Relaxed structures from a DFT study of interstitial C in SiC (F-43m)

They can include metastable forms and reference structures, such as a clean host or a free molecule. Learned potentials proposed many of the starting structures, and made any amorphous part.

A periodic cell (C257Si256, charge +2), relaxed in r2SCAN:
513
Lattice="0 17.4268 0 -17.4268 0 0 0 0 17.4268" pbc="T T T"
Si -13.052 0.004 0.001
Si -8.712 0 -0.001
Si -6.538 2.18 -0.001
Si -2.198 2.175 0.001
Si -17.424 4.376 0.001
Si -8.712 4.36 -0.001
Si -4.363 4.36 -0.001
Si -6.537 6.537 0
Si -2.181 6.541 -0.001
Si -13.068 8.716 -0.001
Si -8.713 8.715 -0.001
Si -4.359 8.715 0
Si -0.001 8.716 -0.001
Si -15.248 10.89 -0.001
Si -10.891 10.891 0
Si -6.537 10.891 -0.001
Si -2.181 10.89 -0.001
Si -13.068 13.065 -0.001
Si -8.713 13.069 0
Si -15.253 15.23 0.001
Si -10.887 15.246 -0.001
Si -6.538 15.246 -0.001
C -16.339 1.089 0.457
C -11.978 1.09 1.089
C -7.625 1.09 1.089
C -3.272 1.09 1.089
C -14.169 3.259 1.077
C -9.803 3.269 1.089
C -5.447 3.269 1.089
C -1.081 3.259 1.101
C -16.338 5.45 1.089
C -11.979 5.449 1.09
C -7.625 5.447 1.089
C -3.27 5.449 1.088
C -14.159 7.625 1.089
C -9.803 7.625 1.089
C -5.447 7.625 1.089
C -1.09 7.625 1.089
C -16.338 9.803 1.089
C -11.981 9.803 1.089
C -7.625 9.803 1.089
C -3.269 9.803 1.089
C -14.159 11.981 1.089
C -9.803 11.981 1.089
C -5.447 11.981 1.089
C -1.09 11.981 1.089
C -16.338 14.156 1.089
C -11.979 14.158 1.088
C -7.625 14.159 1.089
C -3.27 14.158 1.09
C -14.169 16.347 1.101
C -9.803 16.338 1.089
C -5.447 16.338 1.089
C -1.081 16.347 1.077
C -16.338 1.09 1.721
Si -6.538 0 2.179
Si -2.198 0.004 2.177
Si -13.052 2.175 2.177
Si -8.712 2.18 2.179
Si -4.367 2.182 2.182
Si -15.253 4.376 2.177
Si -10.887 4.36 2.179
Si -6.538 4.36 2.179
Si -2.2 4.378 2.19
Si -13.068 6.541 2.179
Si -8.713 6.537 2.178
Si -4.363 6.541 2.181
Si -0.003 6.546 2.182
Si -15.248 8.716 2.179
Si -10.891 8.715 2.178
Si -6.537 8.715 2.178
Si -2.181 8.716 2.179
Si -13.068 10.89 2.179
Si -8.713 10.891 2.178
Si -4.359 10.891 2.178
Si -0.001 10.89 2.179
Si -15.246 13.06 2.182
Si -10.887 13.065 2.181
Si -6.537 13.069 2.178
Si -2.181 13.065 2.179
Si -17.424 15.23 2.177
Si -13.05 15.228 2.19
Si -8.712 15.246 2.179
Si -4.363 15.246 2.179
Si -10.882 17.425 2.182
Si -0.15 2.328 2.409
Si -15.1 17.278 2.409
C -14.111 1.101 3.327
C -9.803 1.09 3.269
C -5.447 1.089 3.269
C -1.138 1.078 3.327
C -16.327 3.317 3.327
C -11.984 3.269 3.266
C -7.625 3.268 3.268
C -3.275 3.271 3.274
C -14.159 5.444 3.266
C -9.803 5.447 3.267
C -5.449 5.449 3.268
C -1.093 5.453 3.274
C -16.338 7.625 3.269
C -11.981 7.625 3.267
C -7.626 7.625 3.267
C -3.27 7.627 3.268
C -14.16 9.803 3.268
C -9.803 9.802 3.267
C -5.447 9.804 3.267
C -1.09 9.803 3.268
C -16.339 11.981 3.269
C -11.979 11.979 3.268
C -7.624 11.981 3.267
C -3.269 11.981 3.267
C -14.157 14.153 3.274
C -9.801 14.158 3.268
C -5.446 14.159 3.267
C -1.091 14.162 3.266
C -16.35 16.29 3.327
C -11.975 16.335 3.274
C -7.625 16.338 3.268
C -3.266 16.337 3.266
Si -8.711 -0.001 4.359
Si -4.365 -0.002 4.361
Si -15.238 2.19 4.404
Si -10.885 2.181 4.361
Si -6.538 2.18 4.359
Si -2.227 2.192 4.407
Si -13.066 4.362 4.362
Si -8.713 4.36 4.358
Si -4.368 4.366 4.365
Si -0.014 4.405 4.407
Si -15.247 6.543 4.361
Si -10.89 6.538 4.358
Si -6.539 6.539 4.358
Si -2.188 6.547 4.365
Si -13.068 8.715 4.358
Si -8.713 8.714 4.357
Si -4.361 8.717 4.358
Si -0.002 8.717 4.359
Si -15.248 10.889 4.359
Si -10.889 10.889 4.358
Si -6.536 10.892 4.357
Si -2.182 10.891 4.358
Si -13.062 13.06 4.365
Si -8.711 13.067 4.358
Si -4.36 13.068 4.358
Si -0.003 13.063 4.361
Si -15.236 15.201 4.407
Si -10.881 15.24 4.365
Si -6.537 15.246 4.358
Si -2.183 15.245 4.362
Si -13.023 17.414 4.407
Si -0.011 17.416 4.404
C -7.625 1.09 5.447
C -9.802 3.27 5.446
C -5.45 3.269 5.449
C -11.98 5.447 5.446
C -7.626 5.448 5.446
C -3.272 5.45 5.45
C -14.158 7.626 5.446
C -9.803 7.625 5.445
C -5.448 7.626 5.446
C -1.091 7.628 5.449
C -16.338 9.803 5.447
C -11.98 9.802 5.446
C -7.625 9.803 5.445
C -3.27 9.804 5.446
C -14.159 11.978 5.449
C -9.801 11.98 5.446
C -5.447 11.981 5.445
C -1.092 11.98 5.446
C -11.978 14.156 5.45
C -7.624 14.158 5.446
C -3.269 14.159 5.446
C -9.8 16.337 5.449
C -5.448 16.336 5.446
C -16.338 1.09 5.457
C -11.963 1.094 5.467
C -3.287 1.085 5.467
C -14.152 3.276 5.463
C -1.097 3.275 5.46
C -16.334 5.465 5.467
C -16.343 14.141 5.467
C -14.153 16.331 5.46
C -1.098 16.33 5.463
Si -6.538 -0.001 6.537
Si -8.712 2.18 6.537
Si -10.889 4.36 6.538
Si -6.54 4.361 6.538
Si -13.068 6.539 6.538
Si -8.714 6.538 6.535
Si -4.363 6.541 6.539
Si -15.248 8.716 6.537
Si -10.89 8.714 6.535
Si -6.537 8.715 6.536
Si -2.183 8.718 6.538
Si -13.067 10.888 6.538
Si -8.713 10.891 6.536
Si -4.36 10.892 6.535
Si -0.002 10.89 6.537
Si -10.887 13.065 6.539
Si -6.536 13.068 6.535
Si -2.182 13.067 6.538
Si -8.71 15.245 6.538
Si -4.361 15.246 6.538
Si -13.061 2.182 6.552
Si -4.373 2.183 6.55
Si -0.006 2.184 6.551
Si -15.246 4.367 6.552
Si -2.19 4.368 6.55
Si -0.004 6.551 6.55
Si -15.245 13.055 6.55
Si -13.06 15.238 6.55
Si -0.004 15.239 6.552
Si -15.244 17.422 6.551
Si -10.877 17.424 6.55
Si -2.189 17.424 6.552
C -14.157 1.09 7.629
C -9.796 1.091 7.63
C -5.453 1.088 7.63
C -1.093 1.089 7.629
C -16.338 3.271 7.629
C -11.976 3.272 7.63
C -7.626 3.27 7.624
C -3.274 3.27 7.63
C -9.802 5.448 7.624
C -5.449 5.449 7.625
C -14.156 5.452 7.63
C -1.092 5.452 7.63
C -16.337 7.631 7.63
C -11.98 7.626 7.624
C -7.625 7.626 7.624
C -3.271 7.627 7.625
C -14.158 9.802 7.624
C -9.802 9.803 7.624
C -5.448 9.803 7.624
C -1.092 9.804 7.624
C -16.339 11.975 7.63
C -11.979 11.979 7.625
C -7.625 11.98 7.624
C -3.27 11.98 7.624
C -14.158 14.154 7.63
C -9.801 14.157 7.625
C -5.448 14.158 7.624
C -1.093 14.154 7.63
C -16.338 16.335 7.629
C -11.976 16.336 7.63
C -7.624 16.336 7.624
C -3.274 16.334 7.63
Si -8.71 -0.001 8.716
Si -4.364 -0.001 8.717
Si -0.002 -0.001 8.718
Si -15.247 2.18 8.718
Si -10.886 2.18 8.717
Si -6.54 2.181 8.716
Si -2.184 2.181 8.718
Si -13.066 4.362 8.717
Si -8.713 4.36 8.713
Si -4.363 4.362 8.717
Si -0.003 4.362 8.718
Si -15.247 6.542 8.717
Si -10.889 6.539 8.713
Si -6.537 6.539 8.714
Si -2.184 6.542 8.717
Si -13.068 8.715 8.713
Si -8.713 8.715 8.713
Si -4.36 8.716 8.714
Si -0.002 8.718 8.716
Si -15.247 10.888 8.716
Si -10.889 10.89 8.714
Si -6.537 10.891 8.713
Si -2.182 10.891 8.713
Si -13.066 13.064 8.717
Si -8.712 13.068 8.714
Si -4.361 13.067 8.713
Si -0.002 13.064 8.717
Si -15.247 15.244 8.718
Si -10.886 15.244 8.717
Si -6.537 15.246 8.713
Si -2.184 15.244 8.717
Si -13.065 17.425 8.718
C -16.338 1.09 9.802
C -11.978 1.09 9.802
C -7.625 1.089 9.802
C -3.272 1.09 9.802
C -14.158 3.27 9.802
C -9.799 3.27 9.803
C -5.45 3.27 9.802
C -1.092 3.27 9.802
C -11.978 5.45 9.803
C -7.625 5.448 9.802
C -3.272 5.45 9.802
C -16.338 5.45 9.802
C -14.158 7.628 9.803
C -9.802 7.626 9.802
C -5.448 7.626 9.802
C -1.092 7.628 9.802
C -16.338 9.803 9.802
C -11.98 9.803 9.802
C -7.625 9.803 9.802
C -3.27 9.803 9.802
C -14.158 11.978 9.802
C -9.802 11.98 9.802
C -5.448 11.98 9.802
C -1.092 11.978 9.803
C -16.338 14.156 9.802
C -11.978 14.156 9.802
C -7.625 14.158 9.802
C -3.272 14.156 9.803
C -14.158 16.336 9.802
C -9.799 16.336 9.802
C -5.45 16.336 9.803
C -1.092 16.336 9.802
Si -15.247 -0.001 10.887
Si -10.886 -0.001 10.888
Si -6.54 -0.001 10.889
Si -13.065 2.181 10.887
Si -8.71 2.181 10.889
Si -4.364 2.18 10.888
Si -0.002 2.18 10.887
Si -15.247 4.362 10.887
Si -10.886 4.362 10.888
Si -6.537 4.36 10.891
Si -2.184 4.362 10.887
Si -13.066 6.542 10.888
Si -8.712 6.539 10.891
Si -4.36 6.539 10.892
Si -0.002 6.542 10.888
Si -15.247 8.718 10.889
Si -10.889 8.716 10.891
Si -6.537 8.715 10.891
Si -2.182 8.715 10.891
Si -13.068 10.891 10.891
Si -8.713 10.891 10.891
Si -4.36 10.89 10.891
Si -0.002 10.888 10.889
Si -15.247 13.064 10.888
Si -10.889 13.067 10.892
Si -6.537 13.068 10.891
Si -2.184 13.064 10.888
Si -13.066 15.244 10.887
Si -8.713 15.246 10.891
Si -4.363 15.244 10.888
Si -0.003 15.244 10.887
Si -2.184 17.425 10.887
C -14.157 1.089 11.976
C -9.796 1.089 11.975
C -5.453 1.091 11.975
C -1.093 1.09 11.976
C -16.338 3.271 11.976
C -11.976 3.27 11.975
C -7.624 3.27 11.98
C -3.274 3.272 11.975
C -9.801 5.449 11.98
C -5.448 5.448 11.981
C -14.158 5.452 11.975
C -1.093 5.452 11.975
C -16.339 7.631 11.975
C -11.979 7.627 11.98
C -7.625 7.626 11.981
C -3.27 7.626 11.981
C -14.158 9.804 11.98
C -9.802 9.803 11.981
C -5.448 9.803 11.981
C -1.092 9.802 11.98
C -16.337 11.975 11.975
C -11.98 11.98 11.981
C -7.625 11.98 11.981
C -3.271 11.979 11.98
C -14.156 14.154 11.975
C -9.802 14.158 11.981
C -5.449 14.157 11.98
C -1.092 14.154 11.975
C -16.338 16.335 11.976
C -11.976 16.334 11.975
C -7.626 16.336 11.98
C -3.274 16.336 11.975
Si -8.712 -0.001 13.067
Si -15.244 2.184 13.053
Si -10.877 2.183 13.054
Si -6.538 2.18 13.067
Si -2.189 2.182 13.053
Si -13.06 4.368 13.054
Si -8.71 4.361 13.067
Si -4.361 4.36 13.067
Si -0.004 4.367 13.053
Si -10.887 6.541 13.066
Si -6.536 6.538 13.069
Si -2.182 6.539 13.067
Si -15.245 6.551 13.054
Si -13.067 8.718 13.067
Si -8.712 8.715 13.069
Si -4.36 8.714 13.069
Si -0.002 8.716 13.067
Si -15.248 10.89 13.067
Si -10.89 10.892 13.069
Si -6.537 10.891 13.069
Si -2.183 10.888 13.067
Si -13.068 13.067 13.067
Si -8.714 13.068 13.069
Si -4.363 13.065 13.066
Si -0.004 13.055 13.054
Si -15.246 15.239 13.053
Si -10.889 15.246 13.067
Si -6.539 15.245 13.067
Si -2.19 15.238 13.054
Si -13.061 17.424 13.053
Si -4.373 17.423 13.054
Si -0.006 17.422 13.053
C -16.338 1.09 14.148
C -11.963 1.085 14.137
C -3.287 1.094 14.137
C -14.152 3.275 14.145
C -1.098 3.276 14.142
C -16.343 5.465 14.137
C -16.334 14.141 14.137
C -14.152 16.33 14.142
C -1.097 16.331 14.145
C -7.625 1.09 14.158
C -9.8 3.269 14.156
C -5.448 3.27 14.158
C -7.624 5.448 14.159
C -3.269 5.447 14.158
C -11.978 5.45 14.155
C -14.159 7.628 14.156
C -9.801 7.626 14.159
C -5.447 7.625 14.16
C -1.092 7.626 14.158
C -16.338 9.803 14.158
C -11.98 9.804 14.159
C -7.625 9.803 14.16
C -3.27 9.802 14.159
C -14.158 11.98 14.158
C -9.803 11.981 14.16
C -5.448 11.98 14.159
C -1.091 11.978 14.156
C -11.98 14.159 14.158
C -7.626 14.158 14.159
C -3.272 14.156 14.155
C -9.802 16.336 14.158
C -5.45 16.337 14.156
Si -10.885 -0.002 15.244
Si -6.538 -0.001 15.245
Si -13.023 2.192 15.197
Si -8.711 2.18 15.245
Si -4.365 2.181 15.244
Si -0.012 2.19 15.201
Si -15.235 4.405 15.198
Si -10.881 4.366 15.24
Si -6.537 4.36 15.247
Si -2.183 4.362 15.243
Si -13.062 6.547 15.24
Si -8.711 6.539 15.246
Si -4.359 6.538 15.247
Si -0.003 6.543 15.244
Si -15.248 8.717 15.245
Si -10.889 8.717 15.246
Si -6.536 8.715 15.248
Si -2.182 8.715 15.247
Si -13.068 10.891 15.247
Si -8.713 10.892 15.248
Si -4.361 10.889 15.246
Si -0.002 10.889 15.245
Si -15.247 13.063 15.244
Si -10.89 13.068 15.247
Si -6.539 13.067 15.246
Si -2.188 13.06 15.24
Si -13.066 15.245 15.243
Si -8.713 15.246 15.247
Si -4.368 15.24 15.24
Si -0.014 15.201 15.197
Si -15.238 17.416 15.201
Si -2.227 17.414 15.197
C -14.112 1.078 16.278
C -9.803 1.089 16.336
C -5.447 1.09 16.336
C -1.138 1.101 16.278
C -16.35 3.316 16.278
C -11.975 3.271 16.33
C -7.625 3.268 16.337
C -3.265 3.269 16.338
C -9.801 5.449 16.337
C -5.446 5.447 16.337
C -1.091 5.444 16.338
C -14.157 5.453 16.33
C -16.339 7.625 16.336
C -11.979 7.627 16.337
C -7.624 7.625 16.338
C -3.268 7.625 16.337
C -14.16 9.803 16.337
C -9.803 9.804 16.338
C -5.447 9.802 16.338
C -1.09 9.803 16.337
C -16.338 11.981 16.336
C -11.981 11.981 16.337
C -7.626 11.981 16.338
C -3.27 11.979 16.337
C -14.159 14.162 16.338
C -9.803 14.159 16.337
C -5.449 14.158 16.337
C -1.093 14.153 16.33
C -16.327 16.289 16.278
C -11.984 16.337 16.338
C -7.625 16.338 16.337
C -3.275 16.335 16.33
Si -15.1 2.328 17.196
Si -0.15 17.278 17.196
Si -10.882 2.182 17.423
Si -13.05 4.378 17.414
Si -15.246 6.546 17.423
Si -10.887 6.541 17.423
Si -4.363 13.065 17.423
Si -0.003 13.06 17.423
Si -2.2 15.228 17.414
Si -4.367 17.425 17.423
